Relaxed surfaces of UAl2O6 (P-31m)

Miller indices refer to the conventional cell with roughly a = 4.8 Å, c = 4.5 Å. A slab's termination, or an adsorbate's site, needn't be the most stable one. Unless it was free, the lattice is the bulk crystal's, which may come from another functional.

A (11-20) slab (10 Al, 30 O and 5 U atoms), relaxed in r2SCAN:
45
Lattice="4.566 0 0 0 8.389 0 0 0 26.7892" pbc="T T F"
O 1.864 4.195 7.592
O 1.089 1.411 7.684
O 1.089 6.978 7.684
U 0.007 0 8.509
Al 2.065 2.759 8.5
Al 2.065 5.63 8.5
O 3.289 1.493 9.155
O 3.289 6.896 9.155
O 3.526 4.195 9.465
O 1.256 2.702 10.101
O 1.256 5.687 10.101
O 1.298 0 10.189
Al 2.289 1.389 10.934
Al 2.289 7 10.934
U 0.007 4.195 11.045
O 3.367 0 11.586
O 3.292 2.672 11.826
O 3.292 5.717 11.826
O 1.236 1.426 12.54
O 1.236 6.963 12.54
O 1.235 4.195 12.703
U 0 0 13.395
Al 2.283 2.757 13.395
Al 2.283 5.632 13.395
O 3.331 4.195 14.086
O 3.33 1.426 14.249
O 3.33 6.963 14.249
O 1.274 2.672 14.963
O 1.274 5.717 14.963
O 1.199 0 15.203
U 4.559 4.195 15.744
Al 2.278 1.389 15.855
Al 2.278 7 15.855
O 3.268 0 16.601
O 3.31 2.702 16.688
O 3.31 5.687 16.688
O 1.04 4.195 17.324
O 1.277 1.493 17.635
O 1.277 6.896 17.635
U 4.559 0 18.28
Al 2.501 2.759 18.289
Al 2.501 5.63 18.289
O 3.477 1.411 19.105
O 3.477 6.978 19.105
O 2.702 4.195 19.198

A (10-11) slab (8 Al, 24 O and 4 U atoms), relaxed in r2SCAN:
36
Lattice="4.8434 0 0 2.4217 6.2002 0 0 0 28.515" pbc="T T F"
O 3.027 0.801 7.884
O 3.209 5.539 8.628
O 1.445 2.733 9.127
Al 2.228 4.333 9.34
U 2.215 0.623 9.463
O 5.525 4.885 9.923
Al 4.882 3.195 10.26
O 4.2 1.499 10.367
O 3.236 3.893 10.785
O 1.571 0.447 11.476
O 5.615 2.967 11.918
Al 4.83 1.214 12.098
O 6.428 5.752 12.466
U 2.435 3.862 12.782
O 3.282 1.952 12.923
Al 2.413 0.291 13.166
O 4.123 4.789 13.568
O 0.844 1.107 13.827
O 1.578 3.83 14.688
O 3.143 0.148 14.947
Al 4.852 4.647 15.349
O 3.984 2.985 15.592
U 4.83 1.076 15.733
O 3.259 5.386 16.049
Al 2.435 3.723 16.417
O 1.65 1.971 16.597
O 5.694 4.49 17.039
O 4.029 1.044 17.73
O 3.065 3.439 18.148
Al 2.383 1.742 18.255
O 1.74 0.053 18.592
U 5.05 4.314 19.052
Al 5.037 0.605 19.175
O 0.977 2.204 19.388
O 6.478 5.598 19.887
O 4.238 4.137 20.631

A (11-22) slab (14 Al, 42 O and 7 U atoms), relaxed in r2SCAN:
63
Lattice="6.6564 0 0 0 8.389 0 0 0 25.886" pbc="T T F"
O 3.325 0 6.133
O 5.042 1.7 7.717
O 5.042 6.689 7.717
O 0.948 0 7.825
U 3.499 0 7.896
O 1.194 2.779 8.113
O 1.194 5.61 8.113
Al 0.069 1.463 8.169
Al 0.069 6.926 8.169
O 3.489 4.195 9.108
O 3.317 1.378 9.462
Al 4.653 2.747 9.462
U 1.379 4.195 9.527
O 5.856 4.195 9.483
Al 4.653 5.642 9.462
O 3.317 7.011 9.462
O 6.092 1.454 9.889
O 6.092 6.935 9.889
O 1.634 0 11.07
O 1.609 2.76 11.078
O 1.609 5.629 11.078
Al 2.917 1.424 11.27
Al 2.917 6.965 11.27
U 6.24 0 11.383
O 4.262 2.78 11.378
O 4.262 5.609 11.378
O 4.143 0 11.565
O 6.578 4.195 12.653
O 6.493 1.514 12.799
O 6.493 6.875 12.799
Al 1.174 2.823 12.943
U 4.502 4.195 12.943
Al 1.174 5.566 12.943
O 2.511 1.514 13.087
O 2.511 6.875 13.087
O 2.426 4.195 13.233
O 4.861 0 14.321
U 2.765 0 14.503
O 4.742 2.78 14.509
O 4.742 5.609 14.509
Al 6.088 1.424 14.616
Al 6.088 6.965 14.616
O 0.714 0 14.816
O 0.739 2.76 14.809
O 0.739 5.629 14.809
O 2.912 1.454 15.998
O 2.912 6.935 15.998
O 5.687 1.378 16.424
Al 4.352 2.747 16.424
U 0.969 4.195 16.359
O 3.148 4.195 16.403
Al 4.352 5.642 16.424
O 5.687 7.011 16.424
O 5.516 4.195 16.778
Al 2.279 1.463 17.717
Al 2.279 6.926 17.717
O 1.154 2.779 17.773
O 1.154 5.61 17.773
U 5.506 0 17.99
O 1.399 0 18.061
O 3.962 1.7 18.169
O 3.962 6.689 18.169
O 5.68 0 19.753

A (2-1-12) slab (14 Al, 42 O and 7 U atoms), relaxed in r2SCAN:
63
Lattice="6.6564 0 0 0 8.389 0 0 0 29.5046" pbc="T T F"
O 0.018 0 7.882
O 4.517 1.338 9.224
O 4.517 7.051 9.224
U 6.103 0 9.574
O 5.008 4.195 9.71
O 1.201 1.597 9.926
O 1.201 6.792 9.926
Al 2.985 1.473 9.98
Al 2.985 6.916 9.98
O 3.042 0 11.063
O 2.957 2.813 11.106
O 2.957 5.576 11.106
U 4.584 4.195 11.446
Al 1.19 2.642 11.482
Al 1.19 5.747 11.482
O 6.048 2.611 11.668
O 6.048 5.778 11.668
O 5.845 0 11.767
O 1.249 4.195 12.544
O 1.285 1.407 12.821
O 1.285 6.982 12.821
Al 6.038 1.37 13.012
Al 6.038 7.019 13.012
U 2.763 0 13.158
O 4.2 1.504 13.41
O 4.2 6.885 13.41
O 4.12 4.195 13.495
O 6.205 0 14.301
O 6.189 2.749 14.401
O 6.189 5.64 14.401
Al 4.306 2.815 14.752
U 0.978 4.195 14.752
Al 4.306 5.574 14.752
O 2.423 2.749 15.104
O 2.423 5.64 15.104
O 2.407 0 15.204
O 4.493 4.195 16.01
O 4.413 1.504 16.094
O 4.413 6.885 16.094
U 5.849 0 16.347
Al 2.575 1.37 16.493
Al 2.575 7.019 16.493
O 0.67 1.407 16.683
O 0.67 6.982 16.683
O 0.706 4.195 16.961
O 2.768 0 17.737
O 2.564 2.611 17.836
O 2.564 5.778 17.836
Al 0.766 2.642 18.022
Al 0.766 5.747 18.022
U 4.028 4.195 18.059
O 5.57 0 18.442
O 5.655 2.813 18.398
O 5.655 5.576 18.398
Al 5.627 1.473 19.525
Al 5.627 6.916 19.525
O 0.754 1.597 19.579
O 0.754 6.792 19.579
O 3.604 4.195 19.794
U 2.51 0 19.931
O 4.096 1.338 20.28
O 4.096 7.051 20.28
O 1.937 0 21.623

A (0001) slab (12 Al, 36 O and 6 U atoms), relaxed in r2SCAN with the first 24 atoms held:
54
Lattice="4.8434 0 0 0 8.389 0 0 0 29.1181" pbc="T T F"
O 1.682 0 12.276
O 4.002 1.457 12.276
O 1.581 2.738 12.276
O 4.104 4.195 12.276
O 1.581 5.651 12.276
O 4.002 6.932 12.276
Al 2.422 1.398 13.316
Al 0 2.796 13.316
Al 0 5.593 13.316
Al 2.422 6.991 13.316
O 3.161 0 14.356
O 0.841 1.457 14.356
O 3.263 2.738 14.356
O 0.739 4.195 14.356
O 3.263 5.651 14.356
O 0.841 6.932 14.356
U 0 0 15.599
U 2.422 4.195 15.599
O 1.682 0 16.842
O 4.002 1.457 16.842
O 1.581 2.738 16.842
O 4.104 4.195 16.842
O 1.581 5.651 16.842
O 4.002 6.932 16.842
O 0.67 5.604 7.413
O 2.48 7.956 7.437
O 3.549 2.219 7.782
Al 1.956 6.512 8.065
Al 2.536 0.963 8.376
Al 4.714 5.542 8.896
Al 4.689 2.63 8.956
O 3.017 5.538 9.191
O 1.008 1.366 9.322
O 0.601 4.085 9.652
O 0.764 6.879 9.708
O 3.384 0.2 9.892
O 3.26 2.868 10.164
U 0.078 0.026 10.993
U 2.372 4.251 11.034
Al 2.491 1.359 17.828
Al 4.806 2.832 17.791
Al 4.804 5.64 17.968
Al 2.401 6.958 18.001
O 0.825 1.399 18.704
O 0.713 4.143 18.934
O 3.107 0.007 19.018
O 3.351 2.585 18.956
O 3.221 5.581 18.996
O 0.819 6.956 19.036
U 0.133 0.396 20.143
U 2.247 3.979 20.235
O 1.337 2.283 20.972
O 3.584 4.05 21.435
O 4.427 7.984 21.623

A (11-22) slab (22 Al, 66 O and 11 U atoms), relaxed in r2SCAN with the first 33 atoms held:
99
Lattice="6.6564 0 0 0 8.389 0 0 0 32.5309" pbc="T T F"
O 2.499 1.457 13.123
O 2.499 6.932 13.123
O 2.425 4.195 13.192
O 4.817 0 14.355
O 4.743 2.738 14.425
O 4.743 5.651 14.425
U 2.74 0 14.604
Al 6.068 1.398 14.604
Al 6.068 6.991 14.604
O 0.737 2.738 14.784
O 0.737 5.651 14.784
O 0.663 0 14.854
O 3.055 4.195 16.016
O 2.981 1.457 16.086
O 2.981 6.932 16.086
Al 4.306 2.796 16.265
U 0.978 4.195 16.265
Al 4.306 5.593 16.265
O 5.631 1.457 16.445
O 5.631 6.932 16.445
O 5.557 4.195 16.515
O 1.293 0 17.677
O 1.219 2.738 17.747
O 1.219 5.651 17.747
U 5.872 0 17.927
Al 2.544 1.398 17.927
Al 2.544 6.991 17.927
O 3.869 2.738 18.106
O 3.869 5.651 18.106
O 3.795 0 18.176
O 6.187 4.195 19.338
O 6.113 1.457 19.408
O 6.113 6.932 19.408
O 3.327 0 6.135
O 5.036 1.717 7.71
O 5.036 6.672 7.71
O 0.937 0 7.807
U 3.491 0 7.898
O 1.195 2.783 8.116
O 1.195 5.606 8.116
Al 0.065 1.468 8.155
Al 0.065 6.921 8.155
O 3.481 4.195 9.105
Al 4.648 2.742 9.442
Al 4.648 5.647 9.442
O 3.316 1.372 9.458
U 1.375 4.195 9.533
O 5.851 4.195 9.479
O 3.316 7.017 9.458
O 6.095 1.459 9.874
O 6.095 6.93 9.874
O 1.65 0 11.055
O 1.618 2.744 11.08
O 1.618 5.645 11.08
Al 2.925 1.408 11.285
Al 2.925 6.981 11.285
U 6.254 0 11.36
O 4.26 2.769 11.364
O 4.26 5.62 11.364
O 4.162 0 11.551
O 6.584 4.195 12.637
O 6.494 1.493 12.787
O 6.494 6.896 12.787
Al 1.179 2.806 12.929
U 4.504 4.195 12.901
Al 1.179 5.583 12.929
Al 0.777 2.806 19.602
U 4.108 4.195 19.63
Al 0.777 5.583 19.602
O 2.118 1.493 19.743
O 2.118 6.896 19.743
O 2.028 4.195 19.894
O 4.45 0 20.98
U 2.359 0 21.171
Al 5.687 1.408 21.246
O 4.352 2.769 21.167
O 4.352 5.62 21.167
Al 5.687 6.981 21.246
O 0.305 0 21.476
O 0.338 2.744 21.451
O 0.338 5.645 21.451
O 2.517 1.459 22.657
O 2.517 6.93 22.657
U 0.581 4.195 22.998
O 5.296 1.372 23.073
Al 3.964 2.742 23.089
O 2.761 4.195 23.051
Al 3.964 5.647 23.089
O 5.296 7.017 23.073
O 5.131 4.195 23.426
Al 1.891 1.468 24.376
O 0.761 2.783 24.415
O 0.761 5.606 24.415
Al 1.891 6.921 24.376
U 5.122 0 24.633
O 1.019 0 24.723
O 3.576 1.717 24.82
O 3.576 6.672 24.82
O 5.285 0 26.396
